Relaxed structures from a DFT study of NMe3 adsorbed on TiN(111), with a full layer of O in the places of the next N

They can include metastable forms and reference structures, such as a clean host or a free molecule. Learned potentials proposed many of the starting structures, and made any amorphous part.

A slab (C3H9N37O24Ti48), relaxed in r2SCAN+rVV10 with the first 48 atoms held:
121
Lattice="10.3475 0 0 -5.1737 8.9612 0 0 0 30" pbc="T T F"
O 1.725 0 5
O 6.898 0 5
O -0.862 1.494 5
O 4.311 1.494 5
O 1.725 2.987 5
O 6.898 2.987 5
O -0.862 4.481 5
O 4.311 4.481 5
O -3.449 5.974 5
O 1.725 5.974 5
O -0.862 7.468 5
O 4.311 7.468 5
Ti 3.449 0 5.95
Ti 8.623 0 5.95
Ti 0.862 1.494 5.95
Ti 6.036 1.494 5.95
Ti -1.725 2.987 5.95
Ti 3.449 2.987 5.95
Ti 0.862 4.481 5.95
Ti 6.036 4.481 5.95
Ti -1.725 5.974 5.95
Ti 3.449 5.974 5.95
Ti -4.311 7.468 5.95
Ti 0.862 7.468 5.95
N 0 0 7.17
N 5.174 0 7.17
N 2.587 1.494 7.17
N 7.761 1.494 7.17
N 0 2.987 7.17
N 5.174 2.987 7.17
N -2.587 4.481 7.17
N 2.587 4.481 7.17
N 0 5.974 7.17
N 5.174 5.974 7.17
N -2.587 7.468 7.17
N 2.587 7.468 7.17
Ti 1.725 0 8.389
Ti 6.898 0 8.389
Ti -0.862 1.494 8.389
Ti 4.311 1.494 8.389
Ti 1.725 2.987 8.389
Ti 6.898 2.987 8.389
Ti -0.862 4.481 8.389
Ti 4.311 4.481 8.389
Ti -3.449 5.974 8.389
Ti 1.725 5.974 8.389
Ti -0.862 7.468 8.389
Ti 4.311 7.468 8.389
N 3.456 0.004 9.615
N 8.62 0.005 9.614
N 0.852 1.494 9.595
N 6.036 1.495 9.607
N 3.455 2.987 9.614
N 8.617 2.984 9.616
N 0.863 4.483 9.615
N 6.036 4.474 9.616
N -1.718 5.985 9.594
N 3.455 5.965 9.595
N -4.31 7.47 9.615
N 0.862 7.475 9.615
Ti -0.006 0.021 10.829
Ti 2.55 1.496 10.792
Ti -0.006 2.971 10.821
Ti -2.567 4.516 10.791
Ti 2.607 4.486 10.829
Ti -0.011 5.995 10.824
Ti 5.162 5.961 10.821
Ti 2.607 7.437 10.792
Ti -2.564 7.468 10.824
Ti 5.199 0.045 10.878
Ti 7.714 1.496 10.871
Ti 5.199 2.948 10.871
N 4.286 1.497 12.043
N 6.912 3.011 12.043
N 1.74 8.942 12.043
N 1.715 0.008 12.054
N -0.851 1.496 12.051
N 1.714 2.983 12.055
N -0.863 4.495 12.051
N 4.307 4.492 12.051
N -3.436 5.981 12.051
N 1.736 5.971 12.054
N -0.866 7.461 12.053
N 4.312 7.457 12.055
Ti 3.452 0.028 13.205
Ti 3.455 2.971 13.207
Ti 8.606 3.004 13.206
Ti 6.059 4.475 13.205
Ti 0.885 7.485 13.205
Ti 3.432 8.959 13.207
Ti 0.875 4.489 13.312
Ti -4.311 7.483 13.312
Ti 0.874 1.509 13.366
Ti -1.722 5.98 13.373
Ti 3.456 5.993 13.366
O 0.013 0.003 14.229
O 2.584 1.494 14.246
O 0.01 2.99 14.229
O -2.584 4.487 14.242
O 2.582 4.493 14.229
O -0.009 5.961 14.232
O 5.171 5.985 14.229
O -2.595 7.454 14.232
O 2.587 7.466 14.246
O 7.847 1.496 14.362
O 5.132 3.064 14.361
O -0.04 8.892 14.361
Ti 6.038 1.498 14.476
N 6.036 1.501 16.605
H 7.76 0.292 16.706
H 4.126 0.615 16.702
H 4.126 2.389 16.7
H 7.759 2.713 16.701
H 6.222 3.599 16.699
H 1.049 8.365 16.706
C 6.737 0.288 17.08
C 4.634 1.502 17.077
C 6.736 2.717 17.076
H 6.744 0.276 18.175
H 4.617 1.503 18.172
H 6.744 2.732 18.171

A slab (C3H9N37O24Ti48), relaxed in rev-vdW-DF2 with the first 48 atoms held:
121
Lattice="10.362 0 0 -5.181 8.9737 0 0 0 30.042" pbc="T T F"
O 1.727 0 5.007
O 6.908 0 5.007
O -0.863 1.496 5.007
O 4.317 1.496 5.007
O 1.727 2.991 5.007
O 6.908 2.991 5.007
O -0.863 4.487 5.007
O 4.317 4.487 5.007
O -3.454 5.982 5.007
O 1.727 5.982 5.007
O -0.863 7.479 5.007
O 4.317 7.479 5.007
Ti 3.454 0 5.958
Ti 8.635 0 5.958
Ti 0.863 1.496 5.958
Ti 6.045 1.496 5.958
Ti -1.727 2.991 5.958
Ti 3.454 2.991 5.958
Ti 0.863 4.487 5.958
Ti 6.045 4.487 5.958
Ti -1.727 5.982 5.958
Ti 3.454 5.982 5.958
Ti -4.317 7.479 5.958
Ti 0.863 7.479 5.958
N 0 0 7.18
N 5.181 0 7.18
N 2.591 1.496 7.18
N 7.772 1.496 7.18
N 0 2.991 7.18
N 5.181 2.991 7.18
N -2.591 4.487 7.18
N 2.591 4.487 7.18
N 0 5.982 7.18
N 5.181 5.982 7.18
N -2.591 7.479 7.18
N 2.591 7.479 7.18
Ti 1.727 0 8.401
Ti 6.908 0 8.401
Ti -0.863 1.496 8.401
Ti 4.317 1.496 8.401
Ti 1.727 2.991 8.401
Ti 6.908 2.991 8.401
Ti -0.863 4.487 8.401
Ti 4.317 4.487 8.401
Ti -3.454 5.982 8.401
Ti 1.727 5.982 8.401
Ti -0.863 7.479 8.401
Ti 4.317 7.479 8.401
N 3.461 0.004 9.627
N 8.632 0.006 9.627
N 0.852 1.497 9.608
N 6.045 1.497 9.62
N 3.46 2.992 9.627
N 8.63 2.988 9.628
N 0.864 4.489 9.628
N 6.044 4.481 9.628
N -1.721 5.994 9.608
N 3.46 5.974 9.608
N -4.316 7.48 9.628
N 0.863 7.486 9.627
Ti -0.006 0.019 10.844
Ti 2.555 1.498 10.808
Ti -0.006 2.977 10.837
Ti -2.571 4.521 10.806
Ti 2.609 4.492 10.844
Ti -0.01 6.002 10.839
Ti 5.172 5.971 10.837
Ti 2.61 7.449 10.808
Ti -2.57 7.48 10.839
Ti 5.205 0.043 10.89
Ti 7.728 1.499 10.884
Ti 5.205 2.956 10.884
N 1.718 0.008 12.069
N -0.853 1.498 12.066
N 4.293 1.499 12.056
N 1.717 2.988 12.07
N 6.921 3.014 12.056
N -0.864 4.501 12.067
N 4.313 4.498 12.067
N -3.442 5.989 12.066
N 1.738 5.979 12.069
N -0.867 7.472 12.068
N 4.319 7.468 12.07
N 1.741 8.955 12.056
Ti 3.457 0.031 13.222
Ti 3.459 2.972 13.224
Ti 8.615 3.01 13.222
Ti 6.069 4.48 13.223
Ti 0.888 7.497 13.222
Ti 3.434 8.969 13.224
Ti 0.875 4.495 13.333
Ti -4.317 7.492 13.333
Ti 0.873 1.51 13.38
Ti -1.723 5.989 13.386
Ti 3.461 5.998 13.38
O 0.011 0.002 14.257
O 2.589 1.496 14.272
O 0.009 2.994 14.256
O -2.588 4.492 14.268
O 2.586 4.498 14.257
O -0.007 5.971 14.259
O 5.178 5.992 14.256
O -2.598 7.466 14.259
O 2.591 7.477 14.272
O 7.855 1.498 14.393
O 5.14 3.066 14.393
O -0.039 8.906 14.393
Ti 6.046 1.5 14.561
N 6.044 1.503 16.701
H 7.779 0.287 16.796
H 4.124 0.609 16.793
H 4.123 2.396 16.791
H 7.777 2.721 16.792
H 6.229 3.613 16.79
H 1.05 8.367 16.796
C 6.749 0.284 17.175
C 4.635 1.503 17.172
C 6.748 2.724 17.171
H 6.758 0.268 18.278
H 4.614 1.505 18.275
H 6.757 2.743 18.274

A slab (C3H9N37O24Ti48), relaxed in vdW-DF2 with the first 48 atoms held:
121
Lattice="10.6041 0 0 -5.3021 9.1834 0 0 0 30.744" pbc="T T F"
O 1.768 0 5.124
O 7.069 0 5.124
O -0.883 1.531 5.124
O 4.418 1.531 5.124
O 1.768 3.061 5.124
O 7.069 3.061 5.124
O -0.883 4.592 5.124
O 4.418 4.592 5.124
O -3.535 6.122 5.124
O 1.768 6.122 5.124
O -0.883 7.653 5.124
O 4.418 7.653 5.124
Ti 3.534 0 6.098
Ti 8.837 0 6.098
Ti 0.883 1.531 6.098
Ti 6.186 1.531 6.098
Ti -1.768 3.061 6.098
Ti 3.534 3.061 6.098
Ti 0.883 4.592 6.098
Ti 6.186 4.592 6.098
Ti -1.768 6.122 6.098
Ti 3.534 6.122 6.098
Ti -4.418 7.653 6.098
Ti 0.883 7.653 6.098
N 0 0 7.348
N 5.302 0 7.348
N 2.651 1.531 7.348
N 7.953 1.531 7.348
N 0 3.061 7.348
N 5.302 3.061 7.348
N -2.651 4.592 7.348
N 2.651 4.592 7.348
N 0 6.122 7.348
N 5.302 6.122 7.348
N -2.651 7.653 7.348
N 2.651 7.653 7.348
Ti 1.768 0 8.597
Ti 7.069 0 8.597
Ti -0.883 1.531 8.597
Ti 4.418 1.531 8.597
Ti 1.768 3.061 8.597
Ti 7.069 3.061 8.597
Ti -0.883 4.592 8.597
Ti 4.418 4.592 8.597
Ti -3.535 6.122 8.597
Ti 1.768 6.122 8.597
Ti -0.883 7.653 8.597
Ti 4.418 7.653 8.597
N 0.872 1.532 9.826
N 6.186 1.532 9.838
N -1.761 6.134 9.825
N 3.542 6.112 9.826
N 3.538 0.002 9.852
N 8.835 0.004 9.851
N 3.538 3.062 9.851
N 8.834 3.059 9.853
N 0.885 4.593 9.857
N 6.185 4.588 9.853
N -4.418 7.654 9.857
N 0.884 7.657 9.852
Ti -0.003 0.033 11.1
Ti 2.597 1.531 11.061
Ti -0.005 3.031 11.093
Ti -2.622 4.643 11.062
Ti 2.681 4.606 11.1
Ti -0.025 6.144 11.094
Ti 5.279 6.103 11.093
Ti -2.62 7.643 11.094
Ti 2.678 7.606 11.061
Ti 5.338 0.063 11.155
Ti 7.887 1.533 11.15
Ti 5.338 3.005 11.15
N 4.367 1.533 12.31
N 7.096 3.108 12.31
N -0.888 4.607 12.349
N -3.519 6.126 12.349
N 1.795 9.14 12.31
N 1.759 0.012 12.351
N -0.874 1.532 12.351
N 1.758 3.051 12.354
N 4.415 4.601 12.351
N 1.782 6.122 12.351
N -0.887 7.648 12.352
N 4.414 7.64 12.354
Ti 3.553 0.035 13.514
Ti 8.804 0.007 13.515
Ti 3.556 3.037 13.515
Ti 8.804 3.067 13.514
Ti 6.207 4.566 13.514
Ti 0.905 7.686 13.514
Ti 0.894 4.6 13.611
Ti -4.417 7.667 13.611
Ti 0.896 1.544 13.787
Ti -1.768 6.122 13.79
Ti 3.541 6.14 13.787
O 0.018 0.012 14.572
O 2.644 1.531 14.594
O 0.015 3.055 14.574
O -2.646 4.601 14.592
O 2.652 4.614 14.572
O -0.017 6.112 14.575
O 5.289 6.132 14.574
O -2.652 7.633 14.575
O 2.654 7.647 14.594
O 7.985 1.533 14.719
O 5.288 3.09 14.719
O -0.013 9.161 14.717
Ti 6.188 1.534 15.097
N 6.187 1.536 17.267
H 7.924 0.308 17.362
H 4.254 0.647 17.36
H 4.253 2.422 17.359
H 7.921 2.769 17.359
H 6.382 3.655 17.356
H 1.085 8.602 17.364
C 6.904 0.3 17.742
C 4.757 1.535 17.74
C 6.9 2.776 17.739
H 6.917 0.278 18.837
H 4.73 1.536 18.835
H 6.913 2.802 18.833
